Relaxed structures: Ir(111) on InTaO4(010) (wolframite structure)

The metal film is strained to fit the substrate, and the learned potential PET-MAD placed it. DFT then relaxed the substrate's upper half and the film's two nearest planes, with the rest of the film rigid.

The substrate's slab alone (16 In, 64 O and 16 Ta atoms), relaxed in r2SCAN+rVV10:
96
Lattice="-0.2189 9.6596 0 -10.3097 0 0 0 0 29.9311" pbc="T T F"
O -7.448 1.256 5.5
O -2.293 1.256 5.5
O -5.545 3.577 5.501
O -0.39 3.577 5.501
O -7.558 6.086 5.5
O -2.403 6.086 5.5
O -5.654 8.406 5.501
O -0.499 8.406 5.501
In -9.018 0.001 6.025
In -3.864 0.001 6.025
In -9.128 4.831 6.025
In -3.973 4.831 6.025
Ta -6.496 2.417 6.626
Ta -1.342 2.417 6.626
Ta -6.606 7.246 6.626
Ta -1.451 7.246 6.626
O -10.067 1.354 7.151
O -4.913 1.354 7.151
O -8.081 3.478 7.151
O -2.926 3.478 7.151
O -10.177 6.184 7.151
O -5.022 6.184 7.151
O -8.19 8.308 7.151
O -3.035 8.308 7.151
O -7.455 1.372 8.291
O -2.3 1.372 8.291
O -5.54 3.458 8.292
O -0.385 3.458 8.292
O -7.564 6.202 8.291
O -2.409 6.202 8.291
O -5.65 8.288 8.292
O -0.495 8.288 8.292
Ta -9.075 2.415 8.741
Ta -3.92 2.415 8.741
Ta -9.184 7.244 8.741
Ta -4.03 7.244 8.741
In -6.443 0 9.555
In -1.289 0 9.555
In -6.553 4.83 9.555
In -1.398 4.83 9.555
O -9.827 1.162 9.925
O -4.672 1.162 9.925
O -8.325 3.667 9.925
O -3.17 3.667 9.925
O -9.936 5.992 9.925
O -4.782 5.992 9.925
O -8.434 8.497 9.925
O -3.279 8.497 9.925
O -7.25 1.163 11.269
O -2.096 1.163 11.269
O -5.746 3.666 11.269
O -0.591 3.666 11.269
O -7.36 5.993 11.269
O -2.205 5.993 11.269
O -5.856 8.495 11.269
O -0.701 8.495 11.269
In -9.021 -0.001 11.653
In -3.866 -0.001 11.653
In -9.13 4.829 11.653
In -3.976 4.829 11.653
Ta -6.498 2.414 12.454
Ta -1.343 2.414 12.454
Ta -6.608 7.244 12.454
Ta -1.453 7.244 12.454
O -10.036 1.372 12.91
O -4.881 1.372 12.91
O -8.115 3.457 12.91
O -2.96 3.457 12.91
O -10.145 6.201 12.91
O -4.99 6.201 12.91
O -8.225 8.287 12.91
O -3.07 8.287 12.91
O -7.493 1.351 14.045
O -2.338 1.351 14.045
O -5.503 3.478 14.045
O -0.348 3.478 14.045
O -7.602 6.181 14.045
O -2.448 6.181 14.045
O -5.613 8.307 14.045
O -0.458 8.307 14.045
Ta -9.075 2.414 14.574
Ta -3.921 2.414 14.574
Ta -9.185 7.244 14.574
Ta -4.03 7.244 14.574
In -6.443 -0.001 15.172
In -1.288 -0.001 15.172
In -6.553 4.829 15.172
In -1.398 4.829 15.172
O -10.028 1.255 15.699
O -4.873 1.255 15.699
O -8.123 3.574 15.699
O -2.968 3.574 15.699
O -10.137 6.085 15.699
O -4.983 6.085 15.699
O -8.232 8.403 15.699
O -3.078 8.403 15.699

The strained film alone (60 Ir atoms), relaxed in r2SCAN+rVV10:
60
Lattice="-0.2189 9.6596 0 -10.3097 0 0 0 0 29.9311" pbc="T T F"
Ir -4.589 0.574 18.135
Ir -7.353 1.218 18.135
Ir -10.117 1.862 18.135
Ir -2.571 2.506 18.135
Ir -5.335 3.15 18.135
Ir -8.099 3.794 18.135
Ir -0.553 4.438 18.135
Ir -3.317 5.082 18.135
Ir -6.081 5.726 18.135
Ir -8.845 6.37 18.135
Ir -1.299 7.014 18.135
Ir -4.062 7.658 18.135
Ir -6.826 8.302 18.135
Ir -9.59 8.946 18.135
Ir -2.044 9.589 18.135
Ir -6.151 0.167 20.278
Ir -8.915 0.811 20.278
Ir -1.369 1.455 20.278
Ir -4.133 2.099 20.278
Ir -6.897 2.743 20.278
Ir -9.661 3.387 20.278
Ir -2.115 4.031 20.278
Ir -4.879 4.675 20.278
Ir -7.643 5.319 20.278
Ir -10.407 5.963 20.278
Ir -2.861 6.606 20.278
Ir -5.625 7.25 20.278
Ir -8.389 7.894 20.278
Ir -0.843 8.538 20.278
Ir -3.607 9.182 20.278
Ir -0.179 0.396 22.432
Ir -2.943 1.04 22.432
Ir -5.707 1.684 22.432
Ir -8.471 2.328 22.432
Ir -0.925 2.972 22.432
Ir -3.689 3.616 22.432
Ir -6.453 4.26 22.432
Ir -9.217 4.904 22.432
Ir -1.671 5.548 22.432
Ir -4.435 6.192 22.432
Ir -7.198 6.835 22.432
Ir -9.962 7.479 22.432
Ir -2.416 8.123 22.432
Ir -5.18 8.767 22.432
Ir -7.944 9.411 22.432
Ir -4.537 0.61 24.646
Ir -7.301 1.254 24.646
Ir -10.065 1.898 24.646
Ir -2.519 2.542 24.646
Ir -5.283 3.186 24.646
Ir -8.047 3.83 24.646
Ir -0.501 4.474 24.646
Ir -3.265 5.118 24.646
Ir -6.029 5.762 24.646
Ir -8.792 6.406 24.646
Ir -1.247 7.05 24.646
Ir -4.01 7.694 24.646
Ir -6.774 8.338 24.646
Ir -9.538 8.982 24.646
Ir -1.992 9.626 24.646
